Relaxed structures: Co4N

In Co4N, every Co atom was replaced by Ni or Ir. Each began in the structure of Co4N, and the atoms and the lattice relaxed within its symmetry.

Co4N (Pm-3m), spin-polarized, relaxed in LAK (VASP):
{"group": "Pm-3m", "cell": {"a": 3.783}, "sites": [["Co", "1a", 0, 0, 0], ["Co", "3c", 0, 0.5, 0.5], ["N", "1b", 0.5, 0.5, 0.5]]}

Co4N (Pm-3m), spin-polarized, relaxed in mBEEF (VASP):
{"group": "Pm-3m", "cell": {"a": 3.702}, "sites": [["Co", "1a", 0, 0, 0], ["Co", "3c", 0, 0.5, 0.5], ["N", "1b", 0.5, 0.5, 0.5]]}

Co4N (Pm-3m), spin-polarized, relaxed in vdW-DF-cx (SIESTA):
{"group": "Pm-3m", "cell": {"a": 3.693}, "sites": [["Co", "1a", 0, 0, 0], ["Co", "3c", 0, 0.5, 0.5], ["N", "1b", 0.5, 0.5, 0.5]]}

Ni4N (Pm-3m), spin-polarized, relaxed in LAK (VASP):
{"group": "Pm-3m", "cell": {"a": 3.771}, "sites": [["N", "1b", 0.5, 0.5, 0.5], ["Ni", "1a", 0, 0, 0], ["Ni", "3c", 0, 0.5, 0.5]]}

Ni4N (Pm-3m), spin-polarized, relaxed in mBEEF (VASP):
{"group": "Pm-3m", "cell": {"a": 3.706}, "sites": [["N", "1b", 0.5, 0.5, 0.5], ["Ni", "1a", 0, 0, 0], ["Ni", "3c", 0, 0.5, 0.5]]}

Ir4N (Pm-3m), unstable to distortion according to a learned potential, relaxed in optB86b-vdW (VASP):
{"group": "Pm-3m", "cell": {"a": 4.06}, "sites": [["Ir", "1a", 0, 0, 0], ["Ir", "3c", 0, 0.5, 0.5], ["N", "1b", 0.5, 0.5, 0.5]]}

Ir4N (Pm-3m), unstable to distortion according to a learned potential, relaxed in LAK (VASP):
{"group": "Pm-3m", "cell": {"a": 4.098}, "sites": [["Ir", "1a", 0, 0, 0], ["Ir", "3c", 0, 0.5, 0.5], ["N", "1b", 0.5, 0.5, 0.5]]}

Ir4N (Pm-3m), unstable to distortion according to a learned potential, relaxed in mBEEF (VASP):
{"group": "Pm-3m", "cell": {"a": 3.997}, "sites": [["Ir", "1a", 0, 0, 0], ["Ir", "3c", 0, 0.5, 0.5], ["N", "1b", 0.5, 0.5, 0.5]]}

Ir4N (Pm-3m), unstable to distortion according to a learned potential, relaxed in vdW-DF-cx (SIESTA):
{"group": "Pm-3m", "cell": {"a": 4.046}, "sites": [["Ir", "1a", 0, 0, 0], ["Ir", "3c", 0, 0.5, 0.5], ["N", "1b", 0.5, 0.5, 0.5]]}

Ir4N (Pm-3m), held on the lattice of Co4N, relaxed in r2SCAN (our DFT code):
{"group": "Pm-3m", "cell": {"a": 3.704}, "sites": [["Ir", "1a", 0, 0, 0], ["Ir", "3c", 0, 0.5, 0.5], ["N", "1b", 0.5, 0.5, 0.5]]}

Ir4N (Pm-3m), held on the lattice of Co4N, relaxed in PBEsol (our DFT code):
{"group": "Pm-3m", "cell": {"a": 3.67}, "sites": [["Ir", "1a", 0, 0, 0], ["Ir", "3c", 0, 0.5, 0.5], ["N", "1b", 0.5, 0.5, 0.5]]}

Ir4N (Pm-3m), held on the lattice of Co4N, relaxed in LAK (VASP):
{"group": "Pm-3m", "cell": {"a": 3.783}, "sites": [["Ir", "1a", 0, 0, 0], ["Ir", "3c", 0, 0.5, 0.5], ["N", "1b", 0.5, 0.5, 0.5]]}

Ir4N (Pm-3m), held on the lattice of Co4N, relaxed in mBEEF (VASP):
{"group": "Pm-3m", "cell": {"a": 3.702}, "sites": [["Ir", "1a", 0, 0, 0], ["Ir", "3c", 0, 0.5, 0.5], ["N", "1b", 0.5, 0.5, 0.5]]}
